Relaxed crystal structures

Co2Sn5 (C2/c), relaxed in r2SCAN:
{"group": "C2/c", "cell": {"a": 13.711, "b": 6.498, "c": 6.428, "beta": 102.79}, "sites": [["Co", "8f", 0.111, 0.2328, 0.0988], ["Sn", "4e", 0, 0.94, 0.25], ["Sn", "8f", 0.0894, 0.3923, 0.4528], ["Sn", "8f", 0.2124, 0.1087, 0.7913]]}

CoPt3Sn4 (Cmce), relaxed in r2SCAN:
{"group": "Cmce", "cell": {"a": 8.157, "b": 14.106, "c": 5.427}, "sites": [["Co", "4a", 0, 0, 0], ["Pt", "4b", 0.5, 0, 0], ["Pt", "8c", 0.25, 0.25, 0], ["Sn", "8e", 0.25, 0.0789, 0.25], ["Sn", "8f", 0, 0.1617, 0.7653]]}

CoSnTe (Pbca), relaxed in r2SCAN:
{"group": "Pbca", "cell": {"a": 6.458, "b": 6.516, "c": 11.565}, "sites": [["Co", "8c", -0.0129, 0.1088, 0.1196], ["Sn", "8c", 0.1695, 0.7736, 0.0705], ["Te", "8c", 0.8772, 0.4809, 0.1785]]}

Co3Sn6RuTe6 (R-3), relaxed in r2SCAN:
{"group": "R-3", "cell": {"a": 13.077, "c": 15.814}, "sites": [["Ru", "6c", 0, 0, 0.2563], ["Co", "18f", 0.8316, 0.6662, 0.4124], ["Sn", "18f", 0.8338, -0.0052, 0.161], ["Sn", "18f", 0.9503, 0.2202, 0.5514], ["Te", "18f", 0.9394, 0.214, 0.0616], ["Te", "18f", 0.8323, 0.0117, 0.6636]]}

NiCo3Sn6Te6 (R-3), relaxed in r2SCAN:
{"group": "R-3", "cell": {"a": 13.01, "c": 15.816}, "sites": [["Ni", "6c", 0, 0, 0.2513], ["Co", "18f", 0.8321, 0.6678, 0.4127], ["Sn", "18f", 0.834, -0.0044, 0.1605], ["Sn", "18f", 0.9495, 0.2168, 0.5515], ["Te", "18f", 0.9395, 0.2168, 0.0618], ["Te", "18f", 0.8356, 0.0119, 0.6663]]}

CoPdSn2Te2 (P21/c), relaxed in r2SCAN:
{"group": "P2_1/c", "cell": {"a": 6.515, "b": 6.575, "c": 12.404, "beta": 89.51}, "sites": [["Co", "4e", 0.991, 0.1517, 0.1366], ["Pd", "4e", 0.5047, 0.6506, 0.1194], ["Sn", "4e", 0.136, 0.8149, 0.0588], ["Sn", "4e", 0.3277, 0.2947, 0.077], ["Te", "4e", 0.8876, 0.5187, 0.1815], ["Te", "4e", 0.6352, 1.0322, 0.1755]]}

CoPdSn2Te2 (Pca21), relaxed in r2SCAN:
{"group": "Pca2_1", "cell": {"a": 6.567, "b": 6.512, "c": 12.457}, "sites": [["Co", "4a", 0.1438, 0.742, 0.126], ["Sn", "4a", 0.8014, 0.9109, 0.0722], ["Te", "4a", 0.5095, 0.6178, 0.1691], ["Pd", "4a", 0.8366, 0.7545, 0.8686], ["Sn", "4a", 0.1892, 0.6001, 0.9384], ["Te", "4a", 0.4521, 0.8653, 0.8122]]}

CoPd2Sn3Te3 (Pca21), relaxed in r2SCAN:
{"group": "Pca2_1", "cell": {"a": 19.826, "b": 6.543, "c": 12.623}, "sites": [["Co", "4a", 0.7214, 0.7451, 0.135], ["Co", "4a", 0.6131, 0.7558, 0.8681], ["Pd", "4a", 0.0556, 0.7481, 0.1273], ["Pd", "4a", 0.3852, 0.7465, 0.13], ["Pd", "4a", 0.947, 0.7551, 0.8715], ["Pd", "4a", 0.278, 0.7507, 0.8766], ["Sn", "4a", 0.608, 0.8916, 0.0616], ["Sn", "4a", 0.9368, 0.8966, 0.068], ["Sn", "4a", 0.2671, 0.914, 0.0732], ["Sn", "4a", 0.7269, 0.614, 0.9426], ["Sn", "4a", 0.066, 0.5865, 0.9301], ["Sn", "4a", 0.3959, 0.5968, 0.9342], ["Te", "4a", 0.8425, 0.6363, 0.186], ["Te", "4a", 0.1822, 0.611, 0.178], ["Te", "4a", 0.5124, 0.6298, 0.1747], ["Te", "4a", 0.4924, 0.8644, 0.8278], ["Te", "4a", 0.8187, 0.8707, 0.8159], ["Te", "4a", 0.1522, 0.8876, 0.8279]]}

Co5Sn11Ru3Te13 (P-1), relaxed in r2SCAN:
{"group": "P-1", "cell": {"a": 9.252, "b": 9.252, "c": 18.432, "alpha": 90.23, "beta": 90.24, "gamma": 90.48}, "sites": [["Ru", "2i", 0.2563, 0.2496, 0.124], ["Ru", "2i", 0.7461, 0.7446, 0.3733], ["Co", "2i", 0.2463, 0.2487, 0.3721], ["Co", "2i", 0.7464, 0.2428, 0.1226], ["Co", "2i", 0.2512, 0.7483, 0.1217], ["Ru", "2i", 0.7545, 0.7564, 0.1229], ["Co", "2i", 0.254, 0.7557, 0.3766], ["Co", "2i", 0.7546, 0.2544, 0.3781], ["Sn", "2i", 0.9956, 0.324, 0.0827], ["Sn", "2i", 0.1658, 0.9931, 0.1649], ["Sn", "2i", 0.006, 0.6788, 0.4179], ["Sn", "2i", 0.835, 0.006, 0.3406], ["Sn", "2i", 0.3207, 0.166, 0.4966], ["Sn", "2i", 0.4981, 0.8256, 0.1713], ["Sn", "2i", 0.3324, 0.5023, 0.4105], ["Sn", "2i", 0.8236, 0.3328, 0.2507], ["Sn", "2i", 0.5006, 0.1821, 0.336], ["Sn", "2i", 0.6666, 0.4943, 0.0884], ["Sn", "2i", 0.1799, 0.6675, 0.2497], ["Te", "2i", 0.324, 0.1581, 0.9995], ["Te", "2i", 0.328, 0.8388, 0.0001], ["Te", "2i", 0.3354, 0.8477, 0.5003], ["Te", "2i", 0.0026, 0.337, 0.4229], ["Te", "2i", 0.8504, 0.0072, 0.1723], ["Te", "2i", 1.0064, 0.6572, 0.0764], ["Te", "2i", 0.1543, 0.9996, 0.3317], ["Te", "2i", 0.4976, 0.8444, 0.3284], ["Te", "2i", 0.6528, 0.4963, 0.4217], ["Te", "2i", 0.8459, 0.6518, 0.2497], ["Te", "2i", 0.505, 0.1609, 0.177], ["Te", "2i", 0.3507, 0.5049, 0.0804], ["Te", "2i", 0.1605, 0.3473, 0.2498]]}

Bi2Ni2Co6Sn11Te11 (P-1), relaxed in r2SCAN:
{"group": "P-1", "cell": {"a": 9.164, "b": 9.174, "c": 18.53, "alpha": 90.05, "beta": 90.09, "gamma": 90.26}, "sites": [["Ni", "2i", 0.2507, 0.2555, 0.1308], ["Co", "2i", 0.7484, 0.7482, 0.3761], ["Co", "2i", 0.2448, 0.2484, 0.3746], ["Co", "2i", 0.7475, 0.2471, 0.1296], ["Co", "2i", 0.245, 0.7438, 0.1273], ["Ni", "2i", 0.7547, 0.7495, 0.1322], ["Co", "2i", 0.2551, 0.7554, 0.3772], ["Co", "2i", 0.7519, 0.2547, 0.3793], ["Sn", "2i", 0.9956, 0.3225, 0.0845], ["Sn", "2i", 0.1638, 0.996, 0.1634], ["Sn", "2i", 0.0033, 0.6798, 0.4179], ["Sn", "2i", 0.8342, 0.003, 0.3436], ["Sn", "2i", 0.3198, 0.1654, 0.4987], ["Sn", "2i", 0.4959, 0.822, 0.17], ["Sn", "2i", 0.3338, 0.5013, 0.4113], ["Sn", "2i", 0.8223, 0.3354, 0.2542], ["Sn", "2i", 0.4992, 0.1805, 0.3352], ["Sn", "2i", 0.6641, 0.4963, 0.0942], ["Sn", "2i", 0.1787, 0.6654, 0.253], ["Bi", "2i", 0.3321, 0.1686, 0.9983], ["Bi", "2i", 0.3274, 0.8396, -0.0001], ["Te", "2i", 0.3397, 0.8457, 0.5], ["Te", "2i", 0.0007, 0.3394, 0.424], ["Te", "2i", 0.8437, 0.0036, 0.1736], ["Te", "2i", 1.0005, 0.6604, 0.0776], ["Te", "2i", 0.1547, 0.9993, 0.3323], ["Te", "2i", 0.504, 0.8395, 0.3286], ["Te", "2i", 0.6547, 0.5035, 0.4212], ["Te", "2i", 0.8425, 0.6546, 0.2571], ["Te", "2i", 0.4986, 0.1606, 0.1752], ["Te", "2i", 0.3445, 0.5028, 0.0815], ["Te", "2i", 0.1585, 0.347, 0.2534]]}

NiCo7Sn11Sb2Te11 (P-1), relaxed in r2SCAN:
{"group": "P-1", "cell": {"a": 9.13, "b": 9.191, "c": 18.285, "alpha": 90.04, "beta": 90, "gamma": 90.1}, "sites": [["Ni", "2i", 0.2516, 0.2519, 0.1237], ["Co", "2i", 0.7472, 0.747, 0.373], ["Co", "2i", 0.2443, 0.2476, 0.3738], ["Co", "2i", 0.7466, 0.2571, 0.1201], ["Co", "2i", 0.2503, 0.7452, 0.1225], ["Co", "2i", 0.752, 0.7443, 0.1223], ["Co", "2i", 0.2541, 0.7537, 0.376], ["Co", "2i", 0.7508, 0.2551, 0.3795], ["Te", "2i", 0.9945, 0.3079, 0.0767], ["Sn", "2i", 0.1604, 0.9947, 0.1655], ["Sn", "2i", 0.001, 0.6802, 0.4171], ["Sn", "2i", 0.8307, 0.0035, 0.3358], ["Sn", "2i", 0.3202, 0.1652, 0.4996], ["Sn", "2i", 0.5008, 0.8372, 0.1685], ["Sn", "2i", 0.3335, 0.4999, 0.4116], ["Sn", "2i", 0.8147, 0.3282, 0.2508], ["Sn", "2i", 0.4986, 0.1821, 0.332], ["Te", "2i", 0.654, 0.5004, 0.0914], ["Sn", "2i", 0.1785, 0.6645, 0.2507], ["Sb", "2i", 0.3392, 0.1552, 0.9992], ["Sb", "2i", 0.3389, 0.8424, 0.0001], ["Te", "2i", 0.3397, 0.8456, 0.5002], ["Te", "2i", -0.0001, 0.3396, 0.4229], ["Sn", "2i", 0.8291, 0.003, 0.1694], ["Te", "2i", 0.002, 0.6846, 0.0771], ["Te", "2i", 0.1539, 0.9987, 0.3329], ["Te", "2i", 0.5028, 0.8385, 0.3276], ["Te", "2i", 0.6538, 0.5037, 0.4194], ["Te", "2i", 0.8393, 0.6553, 0.2502], ["Sn", "2i", 0.5041, 0.1624, 0.1732], ["Te", "2i", 0.3471, 0.5035, 0.0913], ["Te", "2i", 0.1608, 0.3424, 0.2503]]}

CoPt2Sn3Te3 (Pca21), relaxed in r2SCAN:
{"group": "Pca2_1", "cell": {"a": 19.741, "b": 6.503, "c": 12.719}, "sites": [["Co", "4a", 0.7221, 0.7447, 0.135], ["Co", "4a", 0.6124, 0.7555, 0.875], ["Pt", "4a", 0.0562, 0.7482, 0.1335], ["Pt", "4a", 0.3871, 0.7489, 0.1357], ["Pt", "4a", 0.9453, 0.7516, 0.8779], ["Pt", "4a", 0.2772, 0.7518, 0.8764], ["Sn", "4a", 0.608, 0.8945, 0.0662], ["Sn", "4a", 0.9366, 0.8918, 0.0729], ["Sn", "4a", 0.269, 0.9114, 0.0716], ["Sn", "4a", 0.7273, 0.6096, 0.9442], ["Sn", "4a", 0.0651, 0.5894, 0.9379], ["Sn", "4a", 0.3947, 0.6039, 0.941], ["Te", "4a", 0.8436, 0.6336, 0.1913], ["Te", "4a", 0.1839, 0.6136, 0.1799], ["Te", "4a", 0.5149, 0.6308, 0.1833], ["Te", "4a", 0.4907, 0.8663, 0.832], ["Te", "4a", 0.8176, 0.8693, 0.8162], ["Te", "4a", 0.1503, 0.8865, 0.8309]]}

CoPdSn2Te2 (P21/c), relaxed in LDA:
{"group": "P2_1/c", "cell": {"a": 6.405, "b": 6.446, "c": 12.171, "beta": 89.63}, "sites": [["Co", "4e", 0.9895, 0.1507, 0.1368], ["Pd", "4e", 0.506, 0.6494, 0.1215], ["Sn", "4e", 0.1389, 0.8137, 0.0589], ["Sn", "4e", 0.3247, 0.2949, 0.0749], ["Te", "4e", 0.8864, 0.516, 0.1828], ["Te", "4e", 0.6349, 0.0308, 0.1759]]}
